Relaxed structures: Im-3m Ta(100) on Im-3m V(100)

4 cells of Ta(100) on 5 of V(100), with [010] along [02-1]; the film is strained by +1.1% and +1.1% in the plane and −1.5% along its normal. The learned potential PET-MAD placed the film on the substrate, for up to three pairs of terminations. DFT then relaxed up to 6 Å on each side of the interface, with the rest of the substrate held and the rest of the film rigid, and the same atoms of each slab alone.

The interface (Ta28V40), relaxed in r2SCAN+rVV10:
68
Lattice="2.9789 5.9578 0 -5.9578 2.9789 0 0 0 34.56" pbc="T T F"
V -1.492 1.482 6.554
V -4.471 4.461 6.554
V -1.492 4.461 6.554
V 1.487 4.461 6.554
V -1.492 7.44 6.554
V -2.98 2.973 7.89
V -0.001 2.973 7.89
V -2.98 5.952 7.89
V -0.001 5.952 7.89
V -2.98 8.931 7.89
V -1.49 1.487 9.389
V -4.469 4.466 9.389
V -1.49 4.466 9.389
V 1.489 4.466 9.389
V -1.49 7.445 9.389
V -2.979 2.977 10.915
V 0 2.977 10.915
V -2.979 5.956 10.915
V 0 5.956 10.915
V 2.979 5.956 10.915
V -1.505 1.514 12.377
V -4.443 4.487 12.376
V -1.488 4.469 12.434
V 1.468 4.452 12.378
V -1.47 7.425 12.377
V -5.954 2.983 13.664
V -0.063 2.937 13.895
V -3.021 3.05 13.895
V 0.05 5.895 13.896
V -2.908 6.008 13.895
V -1.709 1.565 15.358
V 1.425 4.248 15.361
V -4.395 4.701 15.356
V -1.256 7.386 15.358
V -1.485 4.477 15.518
V -5.952 2.985 16.032
V -0.55 2.513 17.008
V -3.447 3.546 17.009
V 0.482 5.41 17.01
V -2.414 6.443 17.01
Ta -2.971 1.501 18.419
Ta -4.461 5.969 18.419
Ta -1.482 4.479 18.543
Ta -5.949 2.991 18.552
Ta -0.705 2.253 20.127
Ta -3.709 3.704 20.127
Ta 0.747 5.257 20.127
Ta -2.257 6.709 20.127
Ta -5.949 2.992 21.733
Ta -1.481 4.481 21.745
Ta -2.97 1.502 21.764
Ta -4.459 5.971 21.764
Ta -0.736 2.247 23.376
Ta -3.715 3.736 23.376
Ta 0.754 5.226 23.376
Ta -2.225 6.715 23.376
Ta -2.97 1.501 25.026
Ta -5.949 2.991 25.026
Ta -1.481 4.48 25.026
Ta -4.46 5.97 25.026
Ta -0.74 2.244 26.681
Ta -3.719 3.734 26.681
Ta 0.749 5.223 26.681
Ta -2.23 6.713 26.681
Ta 0.003 0.01 28.09
Ta -2.976 1.499 28.09
Ta 1.492 2.989 28.09
Ta -1.486 4.478 28.09

The strained slab of Im-3m Ta(100) alone (Ta28), relaxed in r2SCAN+rVV10:
28
Lattice="2.9789 5.9578 0 -5.9578 2.9789 0 0 0 23.04" pbc="T T F"
Ta -2.966 1.51 6.794
Ta -5.945 2.999 6.794
Ta -1.477 4.489 6.794
Ta -4.456 5.978 6.794
Ta -0.732 2.255 8.214
Ta -3.711 3.744 8.214
Ta 0.758 5.234 8.214
Ta -2.221 6.723 8.214
Ta -2.965 1.511 9.844
Ta -5.944 3 9.844
Ta -1.476 4.489 9.843
Ta -4.455 5.979 9.844
Ta -0.73 2.256 11.518
Ta -3.709 3.745 11.518
Ta 0.759 5.234 11.518
Ta -2.22 6.724 11.518
Ta -2.965 1.51 13.168
Ta -5.944 3 13.168
Ta -1.475 4.489 13.168
Ta -4.454 5.978 13.168
Ta -0.735 2.253 14.822
Ta -3.713 3.742 14.822
Ta 0.755 5.232 14.822
Ta -2.224 6.721 14.822
Ta 0.009 0.019 16.232
Ta -2.97 1.508 16.232
Ta 1.498 2.997 16.232
Ta -1.481 4.487 16.232
